Relaxed surfaces of Os3W14Ir15 (Pm)

Miller indices refer to the conventional cell with roughly a = 9.6 Å, b = 8.9 Å, c = 5.5 Å, beta = 90.0°. A slab's termination, or an adsorbate's site, needn't be the most stable one. Unless it was free, the lattice is the bulk crystal's, which may come from another functional.

A (010) slab with O added as an adsorbate (Ir30OOs6W28), relaxed in RPBE with the first 32 atoms held:
65
Lattice="-11.1601 0 0 5.5772 -9.7333 0 0 0 21.4765" pbc="T T F"
Ir -4.177 -8.188 6.207
Ir -1.407 -8.177 6.209
Ir 1.403 -8.188 6.207
Ir 4.173 -8.177 6.209
W -5.591 -5.685 6.246
W -0.011 -5.685 6.246
Ir -6.973 -3.304 6.188
Ir -4.186 -3.304 6.196
Ir -1.393 -3.304 6.188
Ir 1.394 -3.304 6.196
W -8.369 -0.825 6.242
W -2.788 -0.825 6.242
W -2.777 -5.692 6.265
W 2.803 -5.692 6.265
W -5.582 -0.776 6.271
W -0.002 -0.776 6.271
Os -5.588 -8.893 8.376
W -2.79 -8.877 8.376
Os -0.008 -8.893 8.376
W 2.79 -8.877 8.376
Ir -4.185 -6.477 8.376
Ir 1.395 -6.477 8.376
Os -6.969 -6.437 8.376
Os -1.389 -6.437 8.376
W -8.36 -4.028 8.376
W -5.589 -4.039 8.376
W -2.78 -4.028 8.376
W -0.009 -4.039 8.376
Ir -9.774 -1.582 8.376
Ir -6.963 -1.582 8.376
Ir -4.194 -1.582 8.376
Ir -1.383 -1.582 8.376
Ir -4.209 -8.178 10.624
Ir -1.388 -8.159 10.638
Ir 1.383 -8.157 10.635
Ir 4.205 -8.178 10.627
Ir -6.978 -3.287 10.636
Ir -4.183 -3.296 10.63
Ir -1.398 -3.29 10.644
Ir 1.397 -3.301 10.638
W -5.586 -5.727 10.679
W -2.786 -5.683 10.697
W -0.008 -5.718 10.687
W 2.795 -5.684 10.698
W -8.361 -0.839 10.666
W -5.58 -0.816 10.696
W -2.799 -0.839 10.666
W 0 -0.792 10.67
W -2.812 -8.92 12.735
W 2.803 -8.919 12.735
W -0.003 -8.919 12.791
Ir -6.995 -6.405 12.82
Ir -4.166 -6.408 12.823
Ir -1.419 -6.42 12.828
Ir 1.417 -6.425 12.834
Os -8.385 -4.082 12.78
Os -2.781 -4.081 12.779
W 0.001 -4.065 12.767
W -5.579 -4.037 12.752
Ir -9.771 -1.579 12.802
Ir -6.994 -1.563 12.832
Ir -4.167 -1.571 12.828
Ir -1.391 -1.571 12.806
W -5.583 -8.87 13.323
O -5.581 -8.829 15.044
